Crystal record: Rb4H2O2BrCl (Pm)

Rb4H2O2BrCl was modelled from Na2HOBr (P21/m; itself a constructed crystal) by replacing 50% of the Br by Cl in an ordered pattern, then replacing Na by Rb.

Method
The geometry is from r2SCAN (our DFT code, 500 eV cutoff) under symmetry constraints. Single-point runs followed with the hybrid HSE06 (our DFT code). Values from PBEsol (our DFT code) follow a separate relaxation.

Computing times, on virtual CPUs of a shared AMD EPYC server
Method | k-points | One run
r2SCAN (our DFT code) | 4×7×4 | 94 s on 1 CPU
PBEsol (our DFT code) | 4×7×4 | 48 s on 1 CPU
r2SCAN+D3(BJ)-ATM (our DFT code) | 4×7×4 | 58 s on 1 CPU
LC-ωPBE (VASP) | 2×4×2 | not given
HSE06 (our DFT code) | 2×4×2 | 62 s on 1 CPU
HSE06+BSE (VASP) | 4×6×3 | not given
One run is the wall time to compute the 10-atom cell from scratch, at fixed geometry with those k-points, plus any analysis of its bands, orbitals and charges, which differs between methods. The time of a method with +BSE in its name includes its semilocal bands and screening, but not the run whose gap it borrows.

The formation energy's elemental references include the Br2 molecule.

Structure
The crystal is monoclinic (Pm). Its primitive cell in fractional coordinates:
a, b, c = 6.813, 4.46, 8.771 Å; α, β, γ = 90°, 108.12°, 90°
H 0.6602 0.75 0.2892
H 0.3437 0.25 0.7133
O 0.809 0.75 0.329
O 0.1948 0.25 0.6737
Rb 0.22 0.75 0.4658
Rb 0.7805 0.25 0.5414
Rb 0.2047 0.75 0.8822
Rb 0.786 0.25 0.1066
Cl 0.6798 0.75 0.8014
Br 0.3214 0.25 0.1973

Stability
At 0 K, r2SCAN finds no imaginary vibration at the zone centre, though PBEsol finds almost no stiffness against one strain.

Properties
Property | r2SCAN | HSE06 | PBEsol
Band gap (eV) | 4.08 | 5.05 | 3.47
Formation energy (eV/atom) | −1.701 | n/a | −1.572
Volume per atom (Å³) | 25.33 | n/a | 24.58
Mean static permittivity | 6.0 | n/a | 7.0
Harmonic-mean electron mass (m_e) | 0.421 | n/a | 0.400

In r2SCAN the gap is nearly direct; the valence edge is mainly O p. LC-ωPBE typically makes a semiconductor's gap 4.5 eV too wide. The hybrid LC-ωPBE in the program VASP disagrees on the band gap, giving 10.50 eV. Excitons were added by the Bethe-Salpeter equation (HSE06+BSE, in VASP), on PBEsol bands moved rigidly to the gap of HSE06. In tests, such excitons' binding energies lay up to 35% above those of published calculations. The ions are held still. In a polar crystal their screening weakens the real binding, at times severalfold if it is well under 1 eV. The equation's k-mesh and limited bands can put its refractive index 5% off, or 10% near the absorption edge. HSE06's gap is often 1 to 3 eV too narrow in a wide-gap crystal, and about 1 eV in a thin film, which puts the excitons too low by as much, and an index up to 15% too high. In HSE06+BSE, the lowest direct exciton's binding energy is 1.11 eV, the lowest bright exciton's energy is 3.98 eV and the mean refractive index at 589 nm is 1.71. The binding energy counts from the smallest direct gap, and that exciton is bright.